Relaxed structures: P42/mnm MoO2(100) on P6/mmm BaAg5(11-21)

4 cells of MoO2(100) on 1 of BaAg5(11-21), with [012] along [1-213]; the film is strained by +2.7% and −0.3% in the plane and −1.8% along its normal. The learned potential PET-MAD placed the film on the substrate, for up to three pairs of terminations. DFT then relaxed up to 6 Å on each side of the interface, with the rest of the substrate held and the rest of the film rigid, and the same atoms of each slab alone.

The interface (25 Ag, 5 Ba, 20 Mo and 40 O atoms), relaxed in r2SCAN+rVV10:
90
Lattice="7.3856 0 0 -0.4945 7.369 0 0 0 38.4" pbc="T T F"
Ba 5.581 1.683 7.196
Ag 1.939 1.661 7.442
Ag 0.673 4.143 7.363
Ag 5.361 5.323 7.442
Ag 2.801 6.421 7.365
Ag 0.287 6.636 8.573
Ag 3.078 0.578 9.793
Ag 0.469 1.773 9.818
Ba 2.823 4.265 9.81
Ag 6.521 4.26 9.795
Ag 5.154 6.783 9.818
Ag 5.317 1.931 10.996
Ag 2.792 1.994 12.242
Ag 0.247 3.222 12.242
Ag 5.089 4.45 12.242
Ba 0 6.907 12.242
Ag 3.693 6.907 12.242
Ag 2.553 4.521 13.434
Ag 1.408 2.135 14.693
Ba 4.995 2.202 14.709
Ag 0.099 4.597 14.739
Ag 4.855 5.861 14.678
Ag 2.308 6.955 14.759
Ag -0.212 7.124 15.855
Ag 5.829 4.659 16.939
Ag 2.598 1.195 17.025
Ag 7.232 2.17 17.134
Ag 5.277 0.031 17.154
Ba 2.082 5.14 17.979
Ag 4.693 2.478 18.357
O 1.085 2.818 19.048
O 6.853 4.839 19.08
O 4.254 6.06 19.121
O 2.409 0.153 19.199
Mo 2.289 1.809 20.336
Mo 4.024 0.109 20.399
Mo 5.662 5.557 20.419
Mo 0.184 3.715 20.552
O 2.02 3.715 21.22
O 5.45 7.323 21.217
O 0.02 5.501 21.393
O 3.885 1.798 21.459
O 1.235 0.936 21.646
O 6.516 2.639 21.646
O 4.684 4.557 21.613
O 2.65 6.425 21.738
Mo 6.951 0.928 22.775
Mo 4.78 2.942 22.812
Mo 3.008 4.646 22.785
Mo 0.893 6.656 22.801
O 5.176 1.172 23.78
O 1.241 4.867 23.779
O 3.126 2.993 23.877
O 6.588 6.653 23.858
O 2.421 0.244 24.117
O 0.456 2.063 24.093
O 5.87 3.918 24.098
O 3.91 5.75 24.102
Mo 4.143 0.097 25.171
Mo 2.173 1.94 25.171
Mo 0.203 3.782 25.171
Mo 5.618 5.624 25.171
O 3.89 1.797 26.276
O 1.92 3.639 26.276
O -0.05 5.481 26.276
O 5.366 7.324 26.276
O 1.187 0.881 26.526
O 6.602 2.723 26.526
O 4.632 4.565 26.526
O 2.662 6.407 26.526
Mo 6.841 1.007 27.537
Mo 4.871 2.849 27.537
Mo 2.901 4.691 27.537
Mo 0.931 6.534 27.537
O 5.149 1.169 28.733
O 3.179 3.011 28.733
O 1.209 4.854 28.733
O 6.625 6.696 28.733
O 2.387 0.19 29.031
O 0.417 2.032 29.031
O 5.832 3.875 29.031
O 3.862 5.717 29.031
Mo 4.165 0.117 29.903
Mo 2.195 1.96 29.903
Mo 0.225 3.802 29.903
Mo 5.64 5.644 29.903
O 3.271 1.137 31.25
O 1.301 2.979 31.25
O 6.717 4.821 31.25
O 4.747 6.664 31.25

The strained slab of P42/mnm MoO2(100) alone (20 Mo and 40 O atoms), relaxed in r2SCAN+rVV10:
60
Lattice="7.3856 0 0 -0.4945 7.369 0 0 0 25.6" pbc="T T F"
O 2.998 0.844 6.774
O 0.981 2.736 6.773
O 6.444 4.529 6.774
O 4.426 6.421 6.773
Mo 2.188 2.003 8.071
Mo 5.633 5.687 8.071
Mo 4.128 0.128 8.162
Mo 0.188 3.813 8.162
O 5.983 0.124 8.872
O 3.999 1.979 8.871
O 2.043 3.808 8.872
O 0.059 5.664 8.871
O 1.249 0.999 9.285
O 4.695 4.683 9.285
O 6.588 2.759 9.352
O 2.648 6.443 9.352
Mo 4.81 3.022 10.449
Mo 3.03 4.687 10.45
Mo 0.87 6.707 10.449
Mo 6.97 1.003 10.45
O 5.159 1.231 11.401
O 1.219 4.915 11.402
O 3.134 3.013 11.492
O 6.58 6.698 11.492
O 2.411 0.283 11.76
O 0.458 2.109 11.76
O 5.857 3.967 11.76
O 3.903 5.794 11.76
Mo 4.148 0.15 12.826
Mo 2.178 1.992 12.826
Mo 0.208 3.835 12.826
Mo 5.623 5.677 12.826
O 5.865 0.007 13.931
O 3.895 1.85 13.931
O 1.925 3.692 13.931
O -0.045 5.534 13.931
O 1.191 0.933 14.181
O 6.607 2.776 14.181
O 4.637 4.618 14.181
O 2.667 6.46 14.181
Mo 6.846 1.06 15.192
Mo 4.876 2.902 15.192
Mo 2.906 4.744 15.192
Mo 0.936 6.586 15.192
O 5.154 1.222 16.389
O 3.184 3.064 16.389
O 1.214 4.907 16.389
O 6.63 6.749 16.389
O 2.392 0.243 16.687
O 0.422 2.085 16.687
O 5.837 3.927 16.687
O 3.867 5.77 16.687
Mo 4.17 0.17 17.558
Mo 2.2 2.013 17.558
Mo 0.229 3.855 17.558
Mo 5.645 5.697 17.558
O 3.276 1.19 18.905
O 1.306 3.032 18.905
O 6.722 4.874 18.905
O 4.752 6.716 18.905

The interface (25 Ag, 5 Ba, 20 Mo and 40 O atoms), relaxed in r2SCAN+rVV10:
90
Lattice="7.3856 0 0 -0.4945 7.369 0 0 0 38.4" pbc="T T F"
Ag 0.404 6.526 6.833
Ba 2.898 4.193 7.426
Ag 0.523 1.746 7.716
Ag 5.182 6.731 7.714
Ag 3.088 0.506 7.765
Ag 6.59 4.251 7.766
Ag 5.353 1.898 8.869
Ag 2.847 2.029 10.133
Ag 5.06 4.393 10.135
Ba 0.038 6.87 10.15
Ag 0.277 3.178 10.153
Ag 3.739 6.88 10.155
Ag 2.535 4.533 11.346
Ag 1.396 2.148 12.578
Ba 5.089 2.148 12.578
Ag 0 4.604 12.578
Ag 4.841 5.833 12.578
Ag 2.297 7.061 12.578
Ag -0.234 7.125 13.795
Ag 2.567 1.084 15.021
Ba 2.283 4.786 14.968
Ag 5.985 4.758 15.004
Ag -0.007 2.201 15.051
Ag 4.715 7.238 15.152
Ag 4.855 2.428 16.271
Ag -0.182 3.73 17.262
Ag 3.653 0.156 17.393
Ag 4.412 4.897 17.456
Ag 2.494 2.815 17.631
Ba 0.194 0.002 18.13
O 4.719 6.478 19.3
O 0.669 2.224 19.394
O 6.777 4.644 19.353
O 1.996 7.348 19.421
Mo 2.238 1.643 20.601
Mo 3.535 7.301 20.727
Mo 0.161 3.556 20.785
Mo 5.623 5.448 20.755
O 1.965 3.507 21.495
O 5.439 7.192 21.606
O 3.915 1.632 21.675
O -0.041 5.355 21.688
O 4.6 4.354 21.804
O 1.242 0.738 21.925
O 6.543 2.532 21.962
O 2.633 6.216 22.006
Mo 6.956 0.789 23.082
Mo 4.778 2.776 23.079
Mo 2.993 4.457 23.057
Mo 0.884 6.486 23.09
O 5.172 1.021 24.074
O 3.121 2.807 24.149
O 1.234 4.7 24.061
O 6.595 6.509 24.158
O 2.421 0.075 24.399
O 0.457 1.908 24.381
O 5.863 3.765 24.372
O 3.908 5.579 24.376
Mo 2.169 1.773 25.454
Mo 0.199 3.616 25.454
Mo 5.615 5.458 25.454
Mo 3.645 7.3 25.454
O 3.887 1.631 26.559
O 1.917 3.473 26.559
O -0.053 5.315 26.559
O 5.362 7.157 26.559
O 1.183 0.714 26.809
O 6.598 2.557 26.809
O 4.628 4.399 26.809
O 2.658 6.241 26.809
Mo 6.837 0.841 27.82
Mo 4.867 2.683 27.82
Mo 2.897 4.525 27.82
Mo 0.927 6.368 27.82
O 5.146 1.003 29.017
O 3.176 2.845 29.017
O 1.206 4.688 29.017
O 6.621 6.53 29.017
O 2.383 0.024 29.315
O 0.413 1.866 29.315
O 5.829 3.708 29.315
O 3.859 5.551 29.315
Mo 2.191 1.794 30.186
Mo 0.221 3.636 30.186
Mo 5.636 5.478 30.186
Mo 3.666 7.32 30.186
O 3.268 0.971 31.533
O 1.298 2.813 31.533
O 6.713 4.655 31.533
O 4.743 6.498 31.533
